Relaxed structures: Pm-3m TiRu(110) on R3c BiAlO3(11-20)

3 cells of TiRu(110) on 1 of BiAlO3(11-20), with [1-11] along [1-10-1]; the film is strained by +1.9% and +0.9% in the plane and −0.7% along its normal. The learned potential PET-MAD placed the film on the substrate, for up to three pairs of terminations. DFT then relaxed up to 6 Å on each side of the interface, with the rest of the substrate held and the rest of the film rigid, and the same atoms of each slab alone.

The interface (14 Al, 14 Bi, 42 O, 18 Ru and 18 Ti atoms), relaxed in r2SCAN+rVV10:
106
Lattice="5.3878 0 0 0.0728 7.5934 0 0 0 44.8" pbc="T T F"
O 4.176 2.322 6.946
O 4.414 5.783 7.109
Bi 5.238 3.905 7.843
Bi 5.234 0.099 8.02
O 3.051 0.223 8.009
Al 3.12 2.039 8.408
Al 3.126 5.962 8.447
O 3.176 4.07 8.553
O 4.565 1.868 9.487
O 1.669 6.189 9.466
O 1.837 2.037 9.663
O 4.433 6.305 9.673
O 0.485 4.061 10.674
Al 0.309 2.127 10.883
Al 0.368 5.93 10.888
Bi 2.72 0.138 10.977
Bi 2.724 3.9 10.973
O 0.496 0.266 11.22
O 1.932 5.84 12.095
O 4.388 2.368 12.207
O 1.702 2.361 12.293
O 4.619 5.865 12.402
O 3.153 0.262 13.377
Bi 0.063 0.044 13.591
Al 3.023 2.116 13.591
Bi 0.099 3.841 13.591
Al 3.06 5.913 13.591
O 3.189 4.058 13.805
O 4.582 2.068 14.78
O 1.712 6.168 14.864
O 4.406 6.168 14.993
O 1.888 2.068 15.078
O 0.495 4.058 16.053
Bi 2.757 0.044 16.267
Al 0.329 2.116 16.267
Bi 2.793 3.841 16.267
Al 0.366 5.913 16.267
O 0.459 0.262 16.48
O 4.37 2.372 17.54
O 1.925 5.865 17.455
O 1.676 2.372 17.669
O 4.619 5.865 17.754
O 3.153 0.262 18.728
Bi 0.063 0.044 18.942
Al 3.023 2.116 18.942
Bi 0.099 3.841 18.942
Al 3.06 5.913 18.942
O 3.189 4.058 19.156
O 4.571 2.041 20.143
O 1.782 6.118 20.286
O 4.447 6.174 20.311
O 1.891 2.042 20.422
O 0.475 4.052 21.319
Bi 2.691 0.186 21.52
Bi 2.724 3.989 21.555
Al 0.286 2.111 21.666
Al 0.314 5.957 21.671
O 0.499 0.255 21.781
O 1.758 5.668 22.941
O 4.392 2.414 22.994
O 1.649 2.482 22.985
O 4.5 5.653 23.041
O 2.952 0.252 23.967
Al 2.983 2.072 24.099
Al 3.096 6.021 24.088
Bi 0.149 4.018 24.283
O 3.164 4.024 24.58
Bi 0.29 0.249 24.983
O 2.656 2.158 25.913
O 3.308 5.952 25.914
Ti 3.019 4.055 26.556
Ti 1.259 1.61 27.185
Ti 4.734 6.508 27.177
Ru 4.009 1.452 27.308
Ru 0.306 4.056 27.251
Ru 1.988 6.665 27.319
Ti 4.754 2.815 29.235
Ti 1.246 5.304 29.239
Ti 2.962 0.262 29.289
Ru 2.119 2.798 29.315
Ru 3.884 5.319 29.316
Ru 0.267 0.263 29.357
Ti 1.168 1.532 31.411
Ru 0.307 4.058 31.449
Ti 3.001 4.058 31.429
Ti 4.832 6.587 31.412
Ru 3.87 1.534 31.463
Ru 2.131 6.582 31.461
Ru 0.272 0.261 33.552
Ti 2.963 0.262 33.577
Ru 2.092 2.792 33.552
Ti 4.783 2.793 33.577
Ti 1.216 5.324 33.577
Ru 3.912 5.323 33.552
Ru 3.877 1.527 35.706
Ru 0.309 4.059 35.706
Ru 2.129 6.59 35.706
Ti 1.182 1.532 35.775
Ti 3.002 4.063 35.775
Ti 4.822 6.594 35.775
Ru 0.278 0.261 37.713
Ru 2.098 2.792 37.713
Ru 3.918 5.323 37.713
Ti 2.967 0.268 37.871
Ti 4.787 2.799 37.871
Ti 1.22 5.33 37.871

The strained slab of Pm-3m TiRu(110) alone (18 Ru and 18 Ti atoms), relaxed in r2SCAN+rVV10:
36
Lattice="5.3878 0 0 0.0728 7.5934 0 0 0 24" pbc="T T F"
Ti 1.188 1.535 6.65
Ti 4.829 6.6 6.65
Ti 3.006 4.068 6.651
Ru 3.882 1.528 6.805
Ru 0.314 4.059 6.805
Ru 2.132 6.592 6.806
Ru 0.276 0.264 8.809
Ti 2.968 0.264 8.761
Ru 2.096 2.796 8.808
Ti 4.788 2.796 8.76
Ti 1.22 5.327 8.761
Ru 3.916 5.327 8.808
Ti 1.185 1.531 10.929
Ru 3.88 1.529 10.943
Ru 0.312 4.06 10.943
Ti 3.005 4.062 10.929
Ru 2.132 6.591 10.943
Ti 4.825 6.593 10.929
Ru 0.277 0.264 13.046
Ru 2.097 2.795 13.046
Ru 3.917 5.326 13.046
Ti 2.968 0.265 13.07
Ti 4.788 2.796 13.07
Ti 1.22 5.327 13.07
Ru 3.881 1.53 15.2
Ru 0.314 4.062 15.2
Ru 2.134 6.593 15.2
Ti 1.187 1.535 15.268
Ti 3.007 4.066 15.268
Ti 4.827 6.597 15.268
Ru 0.282 0.264 17.206
Ru 2.102 2.795 17.206
Ru 3.923 5.326 17.206
Ti 2.972 0.271 17.365
Ti 4.792 2.803 17.365
Ti 1.224 5.334 17.365

The interface (14 Al, 14 Bi, 42 O, 18 Ru and 18 Ti atoms), relaxed in r2SCAN+rVV10:
106
Lattice="5.3878 0 0 0.0728 7.5934 0 0 0 44.8" pbc="T T F"
O 2.088 2.393 6.941
O 1.519 5.845 7.122
Bi 0.89 3.89 7.731
O 3.318 0.109 7.797
Bi 0.171 0.002 8.18
Al 3.016 1.836 8.327
Al 2.897 6.042 8.377
O 2.832 4.226 8.643
O 4.528 1.928 9.321
O 4.516 6.167 9.444
O 1.822 1.906 9.695
O 1.698 6.447 9.65
O 0.555 4.067 10.639
Al 0.255 2.152 10.811
Bi 2.764 3.925 10.944
Al 0.34 5.932 10.895
Bi 2.682 0.223 11.08
O 0.401 0.295 11.246
O 1.914 5.855 12.134
O 4.4 2.397 12.187
O 1.726 2.326 12.287
O 4.619 5.865 12.413
O 3.153 0.262 13.388
Bi 0.063 0.044 13.602
Al 3.023 2.116 13.602
Bi 0.099 3.841 13.602
Al 3.06 5.913 13.602
O 3.189 4.058 13.816
O 4.582 2.068 14.791
O 1.712 6.168 14.875
O 4.406 6.168 15.005
O 1.888 2.068 15.089
O 0.495 4.058 16.064
Bi 2.757 0.044 16.278
Al 0.329 2.116 16.278
Bi 2.793 3.841 16.278
Al 0.366 5.913 16.278
O 0.459 0.262 16.492
O 1.925 5.865 17.466
O 4.37 2.372 17.551
O 1.676 2.372 17.68
O 4.619 5.865 17.765
O 3.153 0.262 18.739
Bi 0.063 0.044 18.953
Al 3.023 2.116 18.953
Bi 0.099 3.841 18.953
Al 3.06 5.913 18.953
O 3.189 4.058 19.167
O 4.575 2.039 20.152
O 1.782 6.111 20.3
O 4.45 6.173 20.322
O 1.888 2.043 20.434
O 0.474 4.055 21.332
Bi 2.691 0.187 21.53
Bi 2.726 3.99 21.566
Al 0.286 2.113 21.675
Al 0.314 5.96 21.683
O 0.497 0.258 21.798
O 4.39 2.417 23.005
O 1.646 2.485 22.997
O 4.493 5.645 23.045
O 1.753 5.663 22.96
O 2.949 0.251 23.965
Al 2.98 2.07 24.112
Al 3.096 6.021 24.102
Bi 0.151 4.017 24.282
O 3.16 4.025 24.59
Bi 0.283 0.251 24.998
O 2.661 2.155 25.926
O 3.309 5.95 25.926
Ti 3.022 4.053 26.568
Ti 1.26 1.602 27.197
Ti 4.737 6.51 27.191
Ru 4.011 1.448 27.322
Ru 0.305 4.051 27.266
Ru 1.987 6.66 27.331
Ti 4.756 2.811 29.249
Ti 2.963 0.258 29.301
Ru 2.123 2.794 29.331
Ti 1.248 5.298 29.252
Ru 3.883 5.314 29.331
Ru 0.269 0.259 29.37
Ti 1.169 1.528 31.422
Ti 3.003 4.053 31.441
Ti 4.833 6.582 31.422
Ru 3.872 1.53 31.476
Ru 0.309 4.054 31.462
Ru 2.132 6.577 31.474
Ru 0.273 0.256 33.565
Ti 2.964 0.257 33.59
Ru 2.094 2.787 33.565
Ti 4.785 2.788 33.59
Ti 1.217 5.319 33.59
Ru 3.914 5.319 33.565
Ru 3.878 1.523 35.719
Ru 0.31 4.054 35.719
Ru 2.131 6.585 35.719
Ti 1.183 1.527 35.787
Ti 3.004 4.058 35.787
Ti 4.824 6.589 35.787
Ru 0.279 0.256 37.725
Ru 2.099 2.787 37.725
Ru 3.919 5.318 37.725
Ti 2.968 0.263 37.884
Ti 4.789 2.795 37.884
Ti 1.221 5.326 37.884

The interface (14 Al, 14 Bi, 42 O, 18 Ru and 18 Ti atoms), relaxed in r2SCAN+rVV10:
106
Lattice="5.3878 0 0 0.0728 7.5934 0 0 0 44.8" pbc="T T F"
O 4.513 5.861 7.085
O 1.227 2.212 7.24
Bi 5.332 0.047 7.986
O 3.182 0.384 7.956
Bi 0.197 3.829 8.204
Al 2.711 2.104 8.279
O 3.005 3.985 8.3
Al 3.206 5.832 8.325
O 4.566 2.132 9.319
O 1.723 6.189 9.365
O 4.385 6.183 9.683
O 1.884 2.035 9.866
O 0.515 4.073 10.632
Bi 2.764 0.033 10.879
Al 0.294 2.102 10.87
Bi 2.787 3.825 10.95
Al 0.363 5.932 10.881
O 0.445 0.254 11.128
O 4.35 2.374 12.148
O 1.926 5.852 12.059
O 1.647 2.416 12.346
O 4.619 5.865 12.385
O 3.153 0.262 13.36
Bi 0.063 0.044 13.574
Al 3.023 2.116 13.574
Bi 0.099 3.841 13.574
Al 3.06 5.913 13.574
O 3.189 4.058 13.787
O 4.582 2.068 14.762
O 1.712 6.168 14.847
O 4.406 6.168 14.976
O 1.888 2.068 15.061
O 0.495 4.058 16.035
Bi 2.757 0.044 16.249
Al 0.329 2.116 16.249
Bi 2.793 3.841 16.249
Al 0.366 5.913 16.249
O 0.459 0.262 16.463
O 1.925 5.865 17.438
O 4.37 2.372 17.522
O 1.676 2.372 17.652
O 4.619 5.865 17.736
O 3.153 0.262 18.711
Bi 0.063 0.044 18.925
Al 3.023 2.116 18.925
Bi 0.099 3.841 18.925
Al 3.06 5.913 18.925
O 3.189 4.058 19.139
O 4.538 2.099 20.159
O 1.702 6.122 20.16
O 1.84 2.114 20.356
O 4.383 6.137 20.354
O 0.497 4.073 21.365
Bi 2.703 0.087 21.544
Bi 2.738 3.936 21.461
Al 0.321 2.135 21.636
O 0.471 0.262 21.686
Al 0.317 5.937 21.665
O 1.952 5.836 22.697
O 1.764 2.359 22.919
O 4.549 2.33 23.091
O 4.641 5.879 23.25
O 3.088 0.238 23.963
Al 3.077 2.117 24.05
Al 2.996 5.943 24.181
Bi 0.055 0.217 24.427
Bi 0.408 3.993 24.491
O 3.174 4.07 24.649
O 1.484 6.163 25.392
O 3.161 1.893 25.84
Ti 3.505 3.697 26.687
Ti 0.119 6.106 26.988
Ru 4.577 0.941 27.079
Ti 1.811 1.191 27.059
Ru 2.813 6.048 27.125
Ru 0.761 3.537 27.168
Ti 5.324 2.326 29.138
Ti 1.855 4.836 29.139
Ti 3.66 7.363 29.123
Ru 2.687 2.304 29.154
Ru 4.518 4.862 29.186
Ru 0.964 7.363 29.168
Ti 1.782 1.051 31.288
Ru 4.481 1.05 31.31
Ru 0.916 3.578 31.306
Ti 3.611 3.595 31.304
Ru 2.736 6.112 31.315
Ti 5.435 6.109 31.283
Ru 2.701 2.315 33.415
Ti 5.393 2.316 33.44
Ti 1.825 4.847 33.44
Ru 4.522 4.846 33.415
Ru 0.954 7.377 33.415
Ti 3.645 7.378 33.44
Ti 1.791 1.055 35.638
Ru 4.486 1.05 35.569
Ru 0.918 3.581 35.569
Ti 3.611 3.586 35.638
Ru 2.739 6.112 35.569
Ti 5.432 6.117 35.638
Ru 2.707 2.314 37.576
Ru 4.527 4.846 37.576
Ru 0.96 7.377 37.576
Ti 5.396 2.322 37.734
Ti 1.829 4.853 37.734
Ti 3.649 7.384 37.734
